Relaxed structures: Pnma NiSi(001) on R-3c LaAlO3(01-12)

5 cells of NiSi(001) on 3 of LaAlO3(01-12), with [100] along [01-1-1]; the film is strained by +4.5% and −3.6% in the plane and +0.4% along its normal. The learned potential PET-MAD placed the film on the substrate, for up to three pairs of terminations. DFT then relaxed up to 6 Å on each side of the interface, with the rest of the substrate held and the rest of the film rigid, and the same atoms of each slab alone.

The interface (30 Al, 30 La, 50 Ni, 90 O and 50 Si atoms), relaxed in r2SCAN+rVV10:
250
Lattice="5.3394 0 0 0 16.0487 0 0 0 48" pbc="T T F"
O 5.307 0.325 7.379
O 5.307 5.674 7.379
O 5.307 11.024 7.379
La 5.307 2.429 7.651
La 5.307 7.779 7.651
La 5.307 13.129 7.651
O 1.272 3.896 9.171
O 3.967 3.921 9.162
Al 5.299 5.266 9.171
O 1.272 9.245 9.171
O 3.967 9.271 9.162
Al 5.299 10.616 9.171
O 1.272 14.595 9.171
O 3.967 14.62 9.162
Al 5.299 15.966 9.171
O 1.316 1.389 9.412
O 3.975 1.41 9.415
O 1.316 6.739 9.412
O 3.975 6.76 9.415
O 1.316 12.088 9.412
O 3.975 12.109 9.415
Al 2.634 2.71 9.496
Al 2.634 8.059 9.496
Al 2.634 13.409 9.496
La 2.624 0.03 11.111
O 5.309 5.194 11.142
La 2.624 5.379 11.111
O 5.309 10.543 11.142
La 2.624 10.729 11.111
O 5.309 15.893 11.142
La 5.296 2.684 11.236
La 5.296 8.033 11.236
La 5.296 13.383 11.236
O 2.642 2.849 11.264
O 2.642 8.198 11.264
O 2.642 13.548 11.264
O 3.899 1.262 12.984
O 1.229 1.413 12.984
O 3.899 6.612 12.984
O 1.229 6.762 12.984
O 3.899 11.961 12.984
O 1.229 12.112 12.984
Al 5.309 0 13.09
Al 2.639 2.675 13.09
Al 5.309 5.35 13.09
Al 2.639 8.024 13.09
Al 5.309 10.699 13.09
Al 2.639 13.374 13.09
O 4.049 3.937 13.197
O 1.38 4.087 13.197
O 4.049 9.286 13.197
O 1.38 9.437 13.197
O 4.049 14.636 13.197
O 1.38 14.787 13.197
La 2.644 0 14.98
O 5.314 0.15 14.98
O 2.644 2.524 14.98
La 5.314 2.675 14.98
La 2.644 5.35 14.98
O 5.314 5.5 14.98
O 2.644 7.874 14.98
La 5.314 8.024 14.98
La 2.644 10.699 14.98
O 5.314 10.85 14.98
O 2.644 13.223 14.98
La 5.314 13.374 14.98
O 1.239 3.937 16.763
O 3.909 4.087 16.763
O 1.239 9.286 16.763
O 3.909 9.437 16.763
O 1.239 14.636 16.763
O 3.909 14.787 16.763
Al 5.319 0 16.869
Al 2.649 2.675 16.869
Al 5.319 5.35 16.869
Al 2.649 8.024 16.869
Al 5.319 10.699 16.869
Al 2.649 13.374 16.869
O 1.39 1.262 16.976
O 4.06 1.413 16.976
O 1.39 6.612 16.976
O 4.06 6.762 16.976
O 1.39 11.961 16.976
O 4.06 12.112 16.976
La 2.654 0 18.759
La 5.324 2.675 18.759
O 2.654 2.825 18.759
O 5.324 5.199 18.759
La 2.654 5.35 18.759
La 5.324 8.024 18.759
O 2.654 8.175 18.759
O 5.324 10.549 18.759
La 2.654 10.699 18.759
La 5.324 13.374 18.759
O 2.654 13.524 18.759
O 5.324 15.898 18.759
O 3.919 1.262 20.542
O 1.249 1.413 20.542
O 3.919 6.612 20.542
O 1.249 6.762 20.542
O 3.919 11.961 20.542
O 1.249 12.112 20.542
Al 5.333 0.005 20.645
Al 2.652 2.68 20.637
Al 2.653 8.027 20.632
Al 5.335 10.686 20.644
Al 2.655 13.382 20.61
Al 5.332 5.346 20.66
O 1.406 9.442 20.725
O 4.069 14.649 20.744
O 1.4 14.802 20.717
O 4.065 3.94 20.779
O 1.401 4.094 20.757
O 4.069 9.284 20.756
O 2.6 13.252 22.437
O 2.605 2.527 22.521
La 5.337 2.669 22.518
O 2.603 7.92 22.518
La 5.338 8.026 22.513
La 0.011 13.367 22.452
O 0.044 0.14 22.561
O 0.034 5.468 22.589
La 2.657 10.688 22.607
O 0.042 10.776 22.553
La 2.65 16.039 22.594
La 2.648 5.338 22.653
Al 2.729 13.367 24.2
O 4.007 14.675 24.192
Al 2.692 2.632 24.325
O 3.994 3.962 24.311
Al 2.695 8.029 24.325
O 4.091 12.166 24.335
O 4.063 6.811 24.447
O 4.009 9.347 24.353
O 1.338 14.65 24.374
O 4.073 1.423 24.495
O 1.303 3.944 24.461
Al 5.275 5.367 24.503
O 1.295 9.317 24.472
Al 5.288 10.732 24.455
O 1.417 12.045 24.477
Al 5.277 16.031 24.47
O 1.341 1.34 24.612
O 1.355 6.719 24.595
La 0.253 13.34 26.04
La 0.13 2.677 26.14
La 0.136 8.048 26.138
O 4.958 5.274 26.392
O 4.98 10.927 26.396
O 4.918 15.655 26.4
Si 4 11.333 27.7
Si 3.948 15.272 27.713
Si 4.091 5.307 27.809
Si 3.126 2.135 27.937
Si 3.12 8.49 27.924
Ni 2.266 13.457 28.369
Ni 2.103 0.262 28.495
Ni 2.095 10.35 28.481
Ni 2.24 4.058 28.582
Ni 2.247 6.553 28.579
Ni 4.681 13.305 28.948
Ni 4.684 3.466 29.138
Ni 4.685 7.158 29.12
Ni 4.675 0.787 29.179
Ni 4.689 9.833 29.198
Si 0.652 5.314 29.486
Si 1.145 2.141 29.617
Si 1.152 8.472 29.611
Si 0.961 11.855 29.61
Si 0.867 14.871 29.59
Si 3.025 13.339 30.532
Si 2.951 0.5 30.607
Si 2.946 10.144 30.592
Si 3.025 3.663 30.663
Si 3.032 6.965 30.663
Ni 4.612 5.31 31.236
Ni 4.635 11.68 31.182
Ni 4.62 14.998 31.196
Ni 4.681 2.089 31.29
Ni 4.681 8.538 31.292
Ni 1.948 2.102 31.897
Ni 1.977 5.315 31.874
Ni 1.953 8.533 31.889
Ni 1.961 11.79 31.881
Ni 1.961 14.896 31.876
Si 0.295 0.478 32.545
Si 0.282 3.726 32.537
Si 0.282 6.904 32.534
Si 0.296 10.151 32.54
Si 0.255 13.339 32.493
Si 3.694 2.106 33.386
Si 3.694 5.316 33.386
Si 3.694 8.525 33.386
Si 3.694 11.735 33.386
Si 3.694 14.945 33.386
Ni 2.011 0.501 34.004
Ni 2.011 3.711 34.004
Ni 2.011 6.92 34.004
Ni 2.011 10.13 34.004
Ni 2.011 13.34 34.004
Ni 4.68 0.5 34.707
Ni 4.68 3.71 34.707
Ni 4.68 6.92 34.707
Ni 4.68 10.129 34.707
Ni 4.68 13.339 34.707
Si 1.024 2.105 35.324
Si 1.024 5.315 35.324
Si 1.024 8.525 35.324
Si 1.024 11.735 35.324
Si 1.024 14.944 35.324
Si 2.948 0.502 36.168
Si 2.948 3.712 36.168
Si 2.948 6.922 36.168
Si 2.948 10.131 36.168
Si 2.948 13.341 36.168
Ni 4.623 2.107 36.802
Ni 4.623 5.317 36.802
Ni 4.623 8.527 36.802
Ni 4.623 11.736 36.802
Ni 4.623 14.946 36.802
Ni 1.976 2.107 37.471
Ni 1.976 5.316 37.471
Ni 1.976 8.526 37.471
Ni 1.976 11.736 37.471
Ni 1.976 14.946 37.471
Si 0.302 0.502 38.077
Si 0.302 3.712 38.077
Si 0.302 6.922 38.077
Si 0.302 10.132 38.077
Si 0.302 13.341 38.077
Si 3.696 2.108 39.006
Si 3.696 5.317 39.006
Si 3.696 8.527 39.006
Si 3.696 11.737 39.006
Si 3.696 14.947 39.006
Ni 2.043 0.503 39.528
Ni 2.043 3.713 39.528
Ni 2.043 6.923 39.528
Ni 2.043 10.133 39.528
Ni 2.043 13.342 39.528
Ni 4.771 0.503 40.214
Ni 4.771 3.712 40.214
Ni 4.771 6.922 40.214
Ni 4.771 10.132 40.214
Ni 4.771 13.342 40.214
Si 0.972 2.106 40.703
Si 0.972 5.316 40.703
Si 0.972 8.525 40.703
Si 0.972 11.735 40.703
Si 0.972 14.945 40.703

The strained slab of Pnma NiSi(001) alone (50 Ni and 50 Si atoms), relaxed in r2SCAN+rVV10:
100
Lattice="5.3394 0 0 0 16.0487 0 0 0 26.88" pbc="T T F"
Si 3.665 8.596 6.899
Si 3.221 2.071 7.093
Si 3.289 11.616 7.088
Si 3.933 14.91 7.371
Si 3.822 5.375 7.5
Ni 2.156 0.196 7.746
Ni 2.112 3.916 7.697
Ni 2.141 7.017 7.722
Ni 2.016 9.899 7.653
Ni 2.168 13.522 7.727
Ni 4.665 0.762 8.297
Ni 4.676 3.447 8.263
Ni 4.672 10.16 8.292
Ni 4.667 13.006 8.263
Ni 4.652 7.189 8.37
Si 0.838 5.416 8.746
Si 0.727 14.882 8.743
Si 1.14 2.077 8.799
Si 1.099 11.691 8.804
Si 1.009 8.511 9.015
Si 2.967 0.524 9.838
Si 2.961 3.684 9.78
Si 2.933 10.119 9.757
Si 3.005 13.262 9.808
Si 2.964 6.958 9.853
Ni 4.651 2.121 10.439
Ni 4.591 5.267 10.374
Ni 4.646 11.644 10.431
Ni 4.572 14.951 10.4
Ni 4.599 8.619 10.466
Ni 1.921 2.125 11.089
Ni 1.928 5.301 11.069
Ni 1.917 8.538 11.142
Ni 1.929 11.724 11.082
Ni 1.932 14.891 11.065
Si 0.267 0.486 11.716
Si 0.251 3.717 11.741
Si 0.24 6.908 11.699
Si 0.241 13.32 11.705
Si 0.263 10.138 11.786
Si 3.662 2.1 12.587
Si 3.662 5.31 12.587
Si 3.662 8.519 12.587
Si 3.662 11.729 12.587
Si 3.662 14.939 12.587
Ni 1.979 0.495 13.204
Ni 1.979 3.704 13.204
Ni 1.979 6.914 13.204
Ni 1.979 10.124 13.204
Ni 1.979 13.334 13.204
Ni 4.648 0.494 13.907
Ni 4.648 3.704 13.907
Ni 4.648 6.913 13.907
Ni 4.648 10.123 13.907
Ni 4.648 13.333 13.907
Si 0.993 2.099 14.524
Si 0.993 5.309 14.524
Si 0.993 8.519 14.524
Si 0.993 11.729 14.524
Si 0.993 14.938 14.524
Si 2.916 0.496 15.369
Si 2.916 3.706 15.369
Si 2.916 6.916 15.369
Si 2.916 10.125 15.369
Si 2.916 13.335 15.369
Ni 4.591 2.101 16.003
Ni 4.591 5.311 16.003
Ni 4.591 8.521 16.003
Ni 4.591 11.73 16.003
Ni 4.591 14.94 16.003
Ni 1.944 2.101 16.671
Ni 1.944 5.31 16.671
Ni 1.944 8.52 16.671
Ni 1.944 11.73 16.671
Ni 1.944 14.94 16.671
Si 0.27 0.496 17.277
Si 0.27 3.706 17.277
Si 0.27 6.916 17.277
Si 0.27 10.126 17.277
Si 0.27 13.335 17.277
Si 3.664 2.102 18.206
Si 3.664 5.311 18.206
Si 3.664 8.521 18.206
Si 3.664 11.731 18.206
Si 3.664 14.941 18.206
Ni 2.012 0.497 18.728
Ni 2.012 3.707 18.728
Ni 2.012 6.917 18.728
Ni 2.012 10.127 18.728
Ni 2.012 13.336 18.728
Ni 4.739 0.497 19.414
Ni 4.739 3.706 19.414
Ni 4.739 6.916 19.414
Ni 4.739 10.126 19.414
Ni 4.739 13.336 19.414
Si 0.94 2.1 19.903
Si 0.94 5.31 19.903
Si 0.94 8.52 19.903
Si 0.94 11.729 19.903
Si 0.94 14.939 19.903
